Relaxed structures from a DFT study of As on Ru's site at the coherent twin boundary on (10-12) in Ru (P63/mmc)

They can include metastable forms and reference structures, such as a clean host or a free molecule. Learned potentials proposed many of the starting structures, and made any amorphous part.

A guest at one site (AsRu263), relaxed in r2SCAN:
264
Lattice="8.1128 -6.3332 0 8.1128 6.3332 0 0 0 34.8499" pbc="T T T"
Ru 2.705 -0.399 0.462
Ru 5.409 -0.398 0.466
Ru 8.114 -0.397 0.466
Ru 10.816 -0.397 0.466
Ru 13.521 -0.398 0.466
Ru 8.112 5.934 0.462
Ru 5.408 -4.146 0.986
Ru 8.114 -4.148 0.982
Ru 10.816 -4.148 0.982
Ru 5.409 2.187 0.986
Ru 8.113 2.184 0.984
Ru 10.817 2.184 0.984
Ru 4.054 -2.139 2.021
Ru 6.763 -2.138 2.021
Ru 9.465 -2.133 2.035
Ru 12.167 -2.138 2.021
Ru 6.763 4.194 2.021
Ru 9.465 4.193 2.02
Ru 1.352 0.46 2.568
Ru 4.055 0.453 2.559
Ru 6.761 0.455 2.563
Ru 9.465 0.455 2.571
Ru 12.169 0.455 2.563
Ru 14.875 0.453 2.559
Ru 5.407 -3.863 3.621
Ru 8.115 -3.858 3.623
Ru 10.815 -3.858 3.623
Ru 5.41 2.471 3.621
Ru 8.112 2.472 3.618
Ru 10.818 2.472 3.618
Ru 2.705 -1.272 4.112
Ru 5.407 -1.27 4.109
Ru 8.112 -1.277 4.125
Ru 10.818 -1.277 4.125
Ru 13.523 -1.27 4.109
Ru 8.112 5.061 4.112
Ru 1.352 0.721 5.19
Ru 4.055 0.723 5.191
Ru 6.763 0.717 5.195
Ru 9.465 0.715 5.204
Ru 12.167 0.717 5.195
Ru 14.875 0.723 5.191
Ru 4.045 -3.044 5.735
Ru 6.768 -3.029 5.72
Ru 9.465 -3.022 5.746
Ru 12.162 -3.029 5.72
Ru 6.772 3.289 5.735
Ru 9.465 3.3 5.725
Ru 5.396 -1.05 6.673
Ru 13.533 -1.05 6.673
Ru 2.702 -1.035 6.694
Ru 8.115 -1.025 6.727
Ru 10.815 -1.025 6.727
Ru 8.115 5.298 6.694
Ru 8.112 -4.657 7.324
Ru 2.705 1.676 7.324
Ru 5.398 1.71 7.333
Ru 8.108 1.689 7.318
Ru 10.822 1.689 7.318
Ru 13.532 1.71 7.333
Ru 9.465 -2.777 8.64
Ru 4.058 -2.746 8.64
Ru 6.772 -2.745 8.64
Ru 12.158 -2.745 8.64
Ru 1.352 -0.161 8.64
Ru 4.079 -0.16 8.64
Ru 6.65 -0.153 8.64
Ru 12.28 -0.153 8.64
Ru 14.851 -0.16 8.64
As 9.465 -0.102 8.64
Ru 6.759 3.587 8.64
Ru 9.465 3.595 8.64
Ru 5.398 1.71 9.946
Ru 13.532 1.71 9.946
Ru 8.112 -4.657 9.955
Ru 2.705 1.676 9.955
Ru 8.108 1.689 9.962
Ru 10.822 1.689 9.962
Ru 5.396 -1.05 10.606
Ru 13.533 -1.05 10.606
Ru 2.702 -1.035 10.585
Ru 8.115 -1.025 10.553
Ru 10.815 -1.025 10.553
Ru 8.115 5.298 10.585
Ru 4.045 -3.044 11.544
Ru 9.465 -3.022 11.533
Ru 6.772 3.289 11.544
Ru 6.768 -3.029 11.56
Ru 12.162 -3.029 11.56
Ru 9.465 3.3 11.555
Ru 1.352 0.721 12.089
Ru 4.055 0.723 12.089
Ru 6.763 0.717 12.084
Ru 9.465 0.715 12.075
Ru 12.167 0.717 12.084
Ru 14.875 0.723 12.089
Ru 2.705 -1.272 13.167
Ru 5.407 -1.27 13.17
Ru 8.112 -1.277 13.154
Ru 10.818 -1.277 13.154
Ru 13.523 -1.27 13.17
Ru 8.112 5.061 13.167
Ru 5.407 -3.863 13.659
Ru 8.115 -3.858 13.656
Ru 10.815 -3.858 13.656
Ru 5.41 2.471 13.659
Ru 8.112 2.472 13.661
Ru 10.818 2.472 13.661
Ru 1.352 0.46 14.711
Ru 4.055 0.453 14.72
Ru 6.761 0.455 14.716
Ru 9.465 0.455 14.708
Ru 12.169 0.455 14.716
Ru 14.875 0.453 14.72
Ru 9.465 -2.133 15.244
Ru 4.054 -2.139 15.259
Ru 6.763 -2.138 15.258
Ru 12.167 -2.138 15.258
Ru 6.763 4.194 15.259
Ru 9.465 4.193 15.259
Ru 5.408 -4.146 16.293
Ru 8.114 -4.148 16.297
Ru 10.816 -4.148 16.297
Ru 5.409 2.187 16.293
Ru 8.113 2.184 16.295
Ru 10.817 2.184 16.295
Ru 2.705 -0.399 16.817
Ru 5.409 -0.398 16.814
Ru 8.114 -0.397 16.813
Ru 10.816 -0.397 16.813
Ru 13.521 -0.398 16.814
Ru 8.112 5.934 16.817
Ru 4.057 -2.419 17.883
Ru 6.761 -2.416 17.88
Ru 9.465 -2.418 17.877
Ru 12.169 -2.416 17.88
Ru 6.761 3.914 17.883
Ru 9.465 3.918 17.88
Ru 6.761 -5.001 18.4
Ru 9.465 -5.003 18.401
Ru 4.056 1.332 18.4
Ru 6.761 1.332 18.4
Ru 9.465 1.333 18.402
Ru 12.169 1.332 18.4
Ru 2.704 -0.677 19.44
Ru 5.409 -0.677 19.439
Ru 8.113 -0.677 19.438
Ru 10.817 -0.677 19.438
Ru 13.521 -0.677 19.439
Ru 8.113 5.656 19.44
Ru 5.408 -3.271 19.98
Ru 8.113 -3.27 19.979
Ru 10.817 -3.27 19.979
Ru 5.409 3.062 19.98
Ru 8.113 3.064 19.979
Ru 10.817 3.064 19.979
Ru 1.352 1.044 21.038
Ru 4.057 1.046 21.037
Ru 6.761 1.044 21.037
Ru 9.465 1.044 21.038
Ru 12.169 1.044 21.037
Ru 14.873 1.046 21.037
Ru 4.056 -1.544 21.533
Ru 6.761 -1.544 21.532
Ru 9.465 -1.545 21.531
Ru 12.169 -1.544 21.532
Ru 6.761 4.789 21.533
Ru 9.465 4.789 21.532
Ru 5.409 -3.534 22.612
Ru 8.113 -3.534 22.611
Ru 10.817 -3.534 22.611
Ru 5.408 2.8 22.612
Ru 8.113 2.799 22.612
Ru 10.817 2.799 22.612
Ru 8.113 -6.115 23.144
Ru 2.705 0.218 23.144
Ru 5.408 0.218 23.143
Ru 8.113 0.218 23.143
Ru 10.817 0.218 23.143
Ru 13.522 0.218 23.143
Ru 4.057 -1.78 24.112
Ru 6.761 -1.78 24.113
Ru 9.465 -1.78 24.112
Ru 12.169 -1.78 24.113
Ru 6.76 4.553 24.112
Ru 9.465 4.552 24.113
Ru 6.761 -4.508 24.754
Ru 9.465 -4.509 24.755
Ru 4.056 1.825 24.754
Ru 6.761 1.823 24.755
Ru 9.465 1.825 24.754
Ru 12.169 1.823 24.755
Ru 5.408 -2.656 26.065
Ru 8.114 -2.656 26.065
Ru 10.816 -2.656 26.065
Ru 2.704 -0.066 26.065
Ru 5.408 -0.066 26.065
Ru 8.113 -0.066 26.065
Ru 10.817 -0.066 26.065
Ru 13.522 -0.066 26.065
Ru 5.41 3.677 26.065
Ru 8.112 3.677 26.065
Ru 10.818 3.677 26.065
Ru 8.113 6.267 26.065
Ru 6.761 -4.508 27.375
Ru 9.465 -4.509 27.375
Ru 4.056 1.825 27.375
Ru 6.761 1.823 27.374
Ru 9.465 1.825 27.375
Ru 12.169 1.823 27.374
Ru 4.057 -1.78 28.017
Ru 6.761 -1.78 28.016
Ru 9.465 -1.78 28.018
Ru 12.169 -1.78 28.016
Ru 6.76 4.553 28.017
Ru 9.465 4.552 28.016
Ru 8.113 -6.115 28.986
Ru 2.705 0.218 28.986
Ru 5.408 0.218 28.986
Ru 8.113 0.218 28.986
Ru 10.817 0.218 28.986
Ru 13.522 0.218 28.986
Ru 5.409 -3.534 29.517
Ru 8.113 -3.534 29.518
Ru 10.817 -3.534 29.518
Ru 5.408 2.8 29.517
Ru 8.113 2.799 29.517
Ru 10.817 2.799 29.517
Ru 4.056 -1.544 30.596
Ru 6.761 -1.544 30.598
Ru 9.465 -1.545 30.598
Ru 12.169 -1.544 30.598
Ru 6.761 4.789 30.596
Ru 9.465 4.789 30.597
Ru 1.352 1.044 31.091
Ru 4.057 1.046 31.092
Ru 6.761 1.044 31.092
Ru 9.465 1.044 31.091
Ru 12.169 1.044 31.092
Ru 14.873 1.046 31.092
Ru 5.408 -3.271 32.149
Ru 8.113 -3.27 32.15
Ru 10.817 -3.27 32.15
Ru 5.409 3.062 32.149
Ru 8.113 3.064 32.15
Ru 10.817 3.064 32.15
Ru 2.704 -0.677 32.689
Ru 5.409 -0.677 32.69
Ru 8.113 -0.677 32.691
Ru 10.817 -0.677 32.691
Ru 13.521 -0.677 32.69
Ru 8.113 5.656 32.689
Ru 6.761 -5.001 33.729
Ru 9.465 -5.003 33.728
Ru 4.056 1.332 33.729
Ru 6.761 1.332 33.729
Ru 9.465 1.333 33.728
Ru 12.169 1.332 33.729
Ru 4.057 -2.419 34.246
Ru 6.761 -2.416 34.249
Ru 12.169 -2.416 34.249
Ru 6.761 3.914 34.246
Ru 9.465 3.918 34.249
Ru 9.465 -2.418 34.252

A guest at one site (AsRu263), relaxed in r2SCAN:
264
Lattice="8.1128 -6.3332 0 8.1128 6.3332 0 0 0 34.8499" pbc="T T T"
Ru 2.705 -0.4 0.448
Ru 8.112 5.933 0.448
Ru 5.407 -0.395 0.452
Ru 8.111 -0.395 0.452
Ru 10.819 -0.395 0.452
Ru 13.523 -0.395 0.452
Ru 5.408 -4.144 0.971
Ru 8.111 -4.148 0.964
Ru 10.819 -4.148 0.964
Ru 5.409 2.189 0.971
Ru 8.113 2.186 0.968
Ru 10.817 2.186 0.968
Ru 4.056 -2.139 2.008
Ru 6.758 -2.134 2.003
Ru 9.465 -2.142 1.999
Ru 12.172 -2.134 2.003
Ru 6.761 4.195 2.008
Ru 9.465 4.199 2.014
Ru 1.352 0.457 2.547
Ru 6.757 0.46 2.549
Ru 9.465 0.458 2.546
Ru 12.173 0.46 2.549
Ru 4.057 0.458 2.554
Ru 14.873 0.458 2.554
Ru 5.408 -3.859 3.606
Ru 8.109 -3.862 3.588
Ru 10.821 -3.862 3.588
Ru 5.409 2.474 3.606
Ru 8.112 2.475 3.608
Ru 10.818 2.475 3.608
Ru 2.706 -1.271 4.101
Ru 5.408 -1.271 4.1
Ru 8.11 -1.267 4.081
Ru 10.82 -1.267 4.081
Ru 13.522 -1.271 4.1
Ru 8.111 5.062 4.101
Ru 1.352 0.734 5.177
Ru 4.059 0.723 5.178
Ru 6.766 0.716 5.188
Ru 9.465 0.723 5.177
Ru 12.164 0.716 5.188
Ru 14.871 0.723 5.178
Ru 4.054 -3.038 5.72
Ru 6.766 -3.031 5.704
Ru 9.465 -3.02 5.654
Ru 12.164 -3.031 5.704
Ru 6.763 3.295 5.72
Ru 9.465 3.304 5.721
Ru 8.084 -1.006 6.645
Ru 10.846 -1.006 6.645
Ru 2.7 -1.041 6.684
Ru 5.405 -1.041 6.684
Ru 13.524 -1.041 6.684
Ru 8.117 5.292 6.684
Ru 8.1 -4.693 7.262
Ru 2.718 1.64 7.262
Ru 5.389 1.702 7.33
Ru 8.128 1.683 7.333
Ru 10.802 1.683 7.333
Ru 13.541 1.702 7.33
As 9.465 -2.885 8.64
Ru 4.084 -2.756 8.64
Ru 6.79 -2.719 8.64
Ru 12.14 -2.719 8.64
Ru 9.465 -0.276 8.64
Ru 1.352 -0.16 8.64
Ru 4.059 -0.168 8.64
Ru 14.871 -0.168 8.64
Ru 6.754 -0.14 8.64
Ru 12.176 -0.14 8.64
Ru 6.733 3.577 8.64
Ru 9.465 3.588 8.64
Ru 5.389 1.702 9.949
Ru 8.128 1.683 9.946
Ru 10.802 1.683 9.946
Ru 13.541 1.702 9.949
Ru 8.1 -4.693 10.017
Ru 2.718 1.64 10.017
Ru 2.7 -1.041 10.595
Ru 5.405 -1.041 10.596
Ru 8.084 -1.006 10.635
Ru 10.846 -1.006 10.635
Ru 13.524 -1.041 10.596
Ru 8.117 5.292 10.595
Ru 4.054 -3.038 11.559
Ru 6.766 -3.031 11.575
Ru 9.465 -3.02 11.626
Ru 12.164 -3.031 11.575
Ru 6.763 3.295 11.559
Ru 9.465 3.304 11.558
Ru 1.352 0.734 12.102
Ru 4.059 0.723 12.101
Ru 6.766 0.716 12.091
Ru 9.465 0.723 12.102
Ru 12.164 0.716 12.091
Ru 14.871 0.723 12.101
Ru 2.706 -1.271 13.179
Ru 5.408 -1.271 13.179
Ru 8.11 -1.267 13.198
Ru 10.82 -1.267 13.198
Ru 13.522 -1.271 13.179
Ru 8.111 5.062 13.179
Ru 5.408 -3.859 13.673
Ru 8.109 -3.862 13.691
Ru 10.821 -3.862 13.691
Ru 5.409 2.474 13.673
Ru 8.112 2.475 13.671
Ru 10.818 2.475 13.671
Ru 1.352 0.457 14.733
Ru 4.057 0.458 14.725
Ru 6.757 0.46 14.73
Ru 9.465 0.458 14.733
Ru 12.173 0.46 14.73
Ru 14.873 0.458 14.725
Ru 4.056 -2.139 15.271
Ru 6.758 -2.134 15.276
Ru 9.465 -2.142 15.28
Ru 12.172 -2.134 15.276
Ru 6.761 4.195 15.271
Ru 9.465 4.199 15.265
Ru 5.408 -4.144 16.308
Ru 8.111 -4.148 16.315
Ru 10.819 -4.148 16.315
Ru 5.409 2.189 16.308
Ru 8.113 2.186 16.311
Ru 10.817 2.186 16.311
Ru 2.705 -0.4 16.831
Ru 5.407 -0.395 16.828
Ru 8.111 -0.395 16.828
Ru 10.819 -0.395 16.828
Ru 13.523 -0.395 16.828
Ru 8.112 5.933 16.831
Ru 4.057 -2.415 17.892
Ru 6.76 -2.415 17.896
Ru 9.465 -2.415 17.895
Ru 12.17 -2.415 17.896
Ru 6.76 3.918 17.892
Ru 9.465 3.918 17.891
Ru 6.76 -4.999 18.413
Ru 9.465 -5.002 18.414
Ru 4.057 1.334 18.413
Ru 6.76 1.334 18.412
Ru 9.465 1.337 18.41
Ru 12.17 1.334 18.412
Ru 2.705 -0.676 19.45
Ru 5.408 -0.676 19.45
Ru 8.113 -0.675 19.45
Ru 10.817 -0.675 19.45
Ru 13.522 -0.676 19.45
Ru 8.112 5.657 19.45
Ru 5.409 -3.269 19.991
Ru 8.113 -3.269 19.99
Ru 10.817 -3.269 19.99
Ru 5.408 3.064 19.991
Ru 8.113 3.064 19.989
Ru 10.817 3.064 19.989
Ru 1.352 1.046 21.046
Ru 4.056 1.046 21.047
Ru 6.761 1.047 21.045
Ru 9.465 1.047 21.046
Ru 12.169 1.047 21.045
Ru 14.874 1.046 21.047
Ru 4.057 -1.543 21.539
Ru 6.761 -1.543 21.54
Ru 9.465 -1.543 21.541
Ru 12.169 -1.543 21.54
Ru 6.76 4.79 21.539
Ru 9.465 4.79 21.54
Ru 5.408 -3.533 22.619
Ru 8.113 -3.533 22.618
Ru 10.817 -3.533 22.618
Ru 5.409 2.8 22.619
Ru 8.112 2.8 22.617
Ru 10.818 2.8 22.617
Ru 8.113 -6.114 23.149
Ru 2.704 0.219 23.149
Ru 5.409 0.219 23.149
Ru 8.113 0.219 23.149
Ru 10.817 0.219 23.149
Ru 13.521 0.219 23.149
Ru 4.056 -1.778 24.116
Ru 6.761 -1.777 24.116
Ru 9.465 -1.777 24.117
Ru 12.169 -1.777 24.116
Ru 6.761 4.555 24.116
Ru 9.465 4.555 24.117
Ru 6.761 -4.508 24.757
Ru 9.465 -4.508 24.756
Ru 4.057 1.825 24.757
Ru 6.761 1.826 24.756
Ru 9.465 1.825 24.756
Ru 12.169 1.826 24.756
Ru 5.409 -2.656 26.065
Ru 8.112 -2.656 26.065
Ru 10.818 -2.656 26.065
Ru 2.704 -0.068 26.065
Ru 5.409 -0.067 26.065
Ru 8.113 -0.068 26.065
Ru 10.817 -0.068 26.065
Ru 13.521 -0.067 26.065
Ru 5.408 3.677 26.065
Ru 8.113 3.677 26.065
Ru 10.817 3.677 26.065
Ru 8.113 6.266 26.065
Ru 6.761 -4.508 27.373
Ru 9.465 -4.508 27.373
Ru 4.057 1.825 27.373
Ru 6.761 1.826 27.373
Ru 9.465 1.825 27.373
Ru 12.169 1.826 27.373
Ru 4.056 -1.778 28.013
Ru 6.761 -1.777 28.013
Ru 9.465 -1.777 28.012
Ru 12.169 -1.777 28.013
Ru 6.761 4.555 28.013
Ru 9.465 4.555 28.013
Ru 8.113 -6.114 28.98
Ru 2.704 0.219 28.98
Ru 5.409 0.219 28.98
Ru 8.113 0.219 28.98
Ru 10.817 0.219 28.98
Ru 13.521 0.219 28.98
Ru 5.408 -3.533 29.511
Ru 8.113 -3.533 29.511
Ru 10.817 -3.533 29.511
Ru 5.409 2.8 29.511
Ru 8.112 2.8 29.512
Ru 10.818 2.8 29.512
Ru 4.057 -1.543 30.59
Ru 6.761 -1.543 30.589
Ru 9.465 -1.543 30.588
Ru 12.169 -1.543 30.589
Ru 6.76 4.79 30.59
Ru 9.465 4.79 30.589
Ru 1.352 1.046 31.083
Ru 4.056 1.046 31.082
Ru 6.761 1.047 31.084
Ru 9.465 1.047 31.083
Ru 12.169 1.047 31.084
Ru 14.874 1.046 31.082
Ru 5.409 -3.269 32.139
Ru 8.113 -3.269 32.139
Ru 10.817 -3.269 32.139
Ru 5.408 3.064 32.139
Ru 8.113 3.064 32.141
Ru 10.817 3.064 32.141
Ru 2.705 -0.676 32.679
Ru 5.408 -0.676 32.679
Ru 8.113 -0.675 32.679
Ru 10.817 -0.675 32.679
Ru 13.522 -0.676 32.679
Ru 8.112 5.657 32.679
Ru 6.76 -4.999 33.716
Ru 9.465 -5.002 33.715
Ru 4.057 1.334 33.716
Ru 6.76 1.334 33.718
Ru 9.465 1.337 33.72
Ru 12.17 1.334 33.718
Ru 4.057 -2.415 34.237
Ru 6.76 -2.415 34.233
Ru 9.465 -2.415 34.234
Ru 12.17 -2.415 34.233
Ru 6.76 3.918 34.237
Ru 9.465 3.918 34.238

A guest at one site (AsRu263), relaxed in r2SCAN:
264
Lattice="8.1128 -6.3332 0 8.1128 6.3332 0 0 0 34.8499" pbc="T T T"
Ru 2.705 -0.418 0.459
Ru 5.409 -0.417 0.461
Ru 8.113 -0.417 0.46
Ru 10.817 -0.417 0.461
Ru 13.52 -0.418 0.459
Ru 8.113 5.92 0.466
Ru 5.41 -4.166 0.977
Ru 8.113 -4.169 0.978
Ru 10.816 -4.166 0.977
Ru 5.409 2.164 0.976
Ru 8.113 2.169 0.981
Ru 10.817 2.164 0.976
Ru 4.061 -2.16 2.014
Ru 6.762 -2.16 2.02
Ru 9.464 -2.16 2.02
Ru 12.165 -2.16 2.014
Ru 6.76 4.174 2.014
Ru 9.466 4.174 2.014
Ru 1.351 0.434 2.561
Ru 4.059 0.435 2.561
Ru 6.758 0.432 2.556
Ru 9.468 0.432 2.556
Ru 12.166 0.435 2.561
Ru 14.874 0.434 2.561
Ru 5.409 -3.887 3.611
Ru 8.113 -3.883 3.612
Ru 10.817 -3.887 3.611
Ru 8.113 2.445 3.608
Ru 5.407 2.455 3.614
Ru 10.819 2.455 3.614
Ru 2.706 -1.29 4.104
Ru 5.417 -1.302 4.126
Ru 8.113 -1.293 4.118
Ru 10.809 -1.302 4.126
Ru 13.52 -1.29 4.104
Ru 8.113 5.032 4.113
Ru 1.345 0.663 5.188
Ru 4.06 0.7 5.187
Ru 6.762 0.695 5.194
Ru 9.464 0.695 5.194
Ru 12.166 0.7 5.187
Ru 14.88 0.663 5.188
Ru 4.06 -3.049 5.708
Ru 6.759 -3.044 5.711
Ru 9.467 -3.044 5.711
Ru 12.166 -3.049 5.708
Ru 6.758 3.269 5.699
Ru 9.468 3.269 5.699
Ru 2.709 -1.061 6.68
Ru 5.413 -1.054 6.704
Ru 10.813 -1.054 6.704
Ru 13.516 -1.061 6.68
Ru 8.113 -1.04 6.696
Ru 8.113 5.221 6.672
Ru 2.763 1.704 7.342
Ru 5.383 1.703 7.336
Ru 8.113 1.714 7.344
Ru 10.843 1.703 7.336
Ru 13.462 1.704 7.342
As 8.113 -4.469 7.39
Ru 4.05 -0.161 8.634
Ru 12.175 -0.161 8.634
Ru 1.345 -0.112 8.594
Ru 6.768 -0.121 8.636
Ru 9.457 -0.121 8.636
Ru 14.881 -0.112 8.594
Ru 4.043 -2.744 8.651
Ru 6.726 -2.676 8.722
Ru 9.5 -2.676 8.722
Ru 12.183 -2.744 8.651
Ru 6.763 3.605 8.66
Ru 9.463 3.605 8.66
Ru 8.113 -4.662 10.016
Ru 2.707 1.7 9.964
Ru 5.408 1.697 9.962
Ru 8.113 1.711 9.955
Ru 10.818 1.697 9.962
Ru 13.519 1.7 9.964
Ru 2.688 -1.007 10.574
Ru 5.415 -1.014 10.589
Ru 8.113 -1.023 10.584
Ru 10.81 -1.014 10.589
Ru 13.538 -1.007 10.574
Ru 8.113 5.339 10.562
Ru 6.763 3.327 11.549
Ru 9.463 3.327 11.549
Ru 4.053 -3.006 11.556
Ru 6.758 -3.01 11.561
Ru 9.468 -3.01 11.561
Ru 12.173 -3.006 11.556
Ru 1.355 0.735 12.105
Ru 4.053 0.743 12.087
Ru 6.759 0.743 12.097
Ru 9.466 0.743 12.097
Ru 12.172 0.743 12.087
Ru 14.87 0.735 12.105
Ru 2.704 -1.25 13.16
Ru 5.407 -1.251 13.165
Ru 8.113 -1.254 13.164
Ru 10.819 -1.251 13.165
Ru 13.521 -1.25 13.16
Ru 8.113 5.073 13.165
Ru 5.407 -3.84 13.666
Ru 8.113 -3.845 13.67
Ru 10.818 -3.84 13.666
Ru 5.411 2.489 13.66
Ru 8.113 2.496 13.656
Ru 10.815 2.489 13.66
Ru 1.354 0.47 14.723
Ru 4.057 0.47 14.72
Ru 6.761 0.47 14.721
Ru 9.465 0.47 14.721
Ru 12.169 0.47 14.72
Ru 14.872 0.47 14.723
Ru 4.055 -2.122 15.259
Ru 6.76 -2.124 15.26
Ru 9.465 -2.124 15.26
Ru 12.17 -2.122 15.259
Ru 6.761 4.21 15.26
Ru 9.464 4.21 15.26
Ru 5.409 -4.132 16.299
Ru 8.113 -4.132 16.3
Ru 10.817 -4.132 16.299
Ru 5.409 2.202 16.296
Ru 8.113 2.198 16.301
Ru 10.817 2.202 16.296
Ru 2.704 -0.384 16.817
Ru 5.408 -0.384 16.818
Ru 8.113 -0.382 16.816
Ru 10.818 -0.384 16.818
Ru 13.522 -0.384 16.817
Ru 8.113 5.947 16.819
Ru 4.056 -2.406 17.884
Ru 6.761 -2.405 17.883
Ru 9.465 -2.405 17.883
Ru 12.17 -2.406 17.884
Ru 6.76 3.928 17.883
Ru 9.465 3.928 17.883
Ru 6.761 -4.99 18.403
Ru 9.465 -4.99 18.403
Ru 4.057 1.343 18.403
Ru 6.76 1.342 18.403
Ru 9.466 1.342 18.403
Ru 12.169 1.343 18.403
Ru 2.704 -0.667 19.442
Ru 5.409 -0.667 19.44
Ru 8.113 -0.667 19.442
Ru 10.817 -0.667 19.44
Ru 13.521 -0.667 19.442
Ru 8.113 5.666 19.441
Ru 5.409 -3.261 19.982
Ru 8.113 -3.26 19.981
Ru 10.817 -3.261 19.982
Ru 5.408 3.073 19.981
Ru 8.113 3.072 19.982
Ru 10.817 3.073 19.981
Ru 1.352 1.052 21.039
Ru 4.056 1.053 21.039
Ru 6.76 1.053 21.039
Ru 9.465 1.053 21.039
Ru 12.169 1.053 21.039
Ru 14.874 1.052 21.039
Ru 4.057 -1.537 21.534
Ru 6.761 -1.538 21.534
Ru 9.465 -1.538 21.534
Ru 12.169 -1.537 21.534
Ru 6.761 4.795 21.534
Ru 9.465 4.795 21.534
Ru 5.408 -3.528 22.612
Ru 8.113 -3.529 22.613
Ru 10.817 -3.528 22.612
Ru 5.409 2.805 22.612
Ru 8.113 2.805 22.612
Ru 10.817 2.805 22.612
Ru 8.113 -6.11 23.141
Ru 2.704 0.222 23.143
Ru 5.409 0.223 23.141
Ru 8.113 0.222 23.143
Ru 10.817 0.223 23.141
Ru 13.522 0.222 23.143
Ru 4.056 -1.775 24.113
Ru 6.76 -1.776 24.113
Ru 9.465 -1.776 24.113
Ru 12.17 -1.775 24.113
Ru 6.761 4.558 24.114
Ru 9.465 4.558 24.114
Ru 6.761 -4.51 24.755
Ru 9.465 -4.51 24.755
Ru 4.056 1.823 24.755
Ru 6.761 1.823 24.755
Ru 9.465 1.823 24.755
Ru 12.169 1.823 24.755
Ru 5.409 -2.659 26.062
Ru 8.113 -2.659 26.062
Ru 10.817 -2.659 26.062
Ru 2.704 -0.07 26.062
Ru 5.408 -0.07 26.065
Ru 8.113 -0.07 26.063
Ru 10.817 -0.07 26.065
Ru 13.521 -0.07 26.062
Ru 5.409 3.674 26.062
Ru 8.113 3.674 26.062
Ru 10.817 3.674 26.062
Ru 8.113 6.263 26.066
Ru 6.761 -4.512 27.374
Ru 9.465 -4.512 27.374
Ru 4.056 1.82 27.374
Ru 6.761 1.82 27.374
Ru 9.465 1.82 27.374
Ru 12.169 1.82 27.374
Ru 4.056 -1.789 28.015
Ru 6.761 -1.79 28.015
Ru 9.465 -1.79 28.015
Ru 12.169 -1.789 28.015
Ru 6.761 4.545 28.015
Ru 9.465 4.545 28.015
Ru 8.113 -6.125 28.982
Ru 2.704 0.209 28.983
Ru 5.408 0.208 28.98
Ru 8.113 0.208 28.983
Ru 10.817 0.208 28.98
Ru 13.521 0.209 28.983
Ru 5.409 -3.545 29.515
Ru 8.113 -3.545 29.514
Ru 10.817 -3.545 29.515
Ru 5.409 2.789 29.515
Ru 8.113 2.787 29.514
Ru 10.817 2.789 29.515
Ru 4.057 -1.556 30.594
Ru 6.761 -1.557 30.594
Ru 9.464 -1.557 30.594
Ru 12.169 -1.556 30.594
Ru 6.761 4.777 30.593
Ru 9.465 4.777 30.593
Ru 1.353 1.031 31.089
Ru 4.056 1.032 31.088
Ru 6.76 1.031 31.087
Ru 9.465 1.031 31.087
Ru 12.169 1.032 31.088
Ru 14.873 1.031 31.089
Ru 5.408 -3.283 32.147
Ru 8.113 -3.283 32.145
Ru 10.817 -3.283 32.147
Ru 5.408 3.049 32.145
Ru 8.113 3.049 32.146
Ru 10.817 3.049 32.145
Ru 2.703 -0.691 32.686
Ru 5.409 -0.692 32.687
Ru 8.113 -0.689 32.688
Ru 10.816 -0.692 32.687
Ru 13.522 -0.691 32.686
Ru 8.113 5.641 32.687
Ru 6.761 -5.018 33.724
Ru 9.464 -5.018 33.724
Ru 4.056 1.314 33.723
Ru 6.761 1.314 33.722
Ru 9.465 1.314 33.722
Ru 12.169 1.314 33.723
Ru 4.057 -2.436 34.242
Ru 6.76 -2.436 34.245
Ru 9.466 -2.436 34.245
Ru 12.169 -2.436 34.242
Ru 6.761 3.898 34.242
Ru 9.465 3.898 34.242
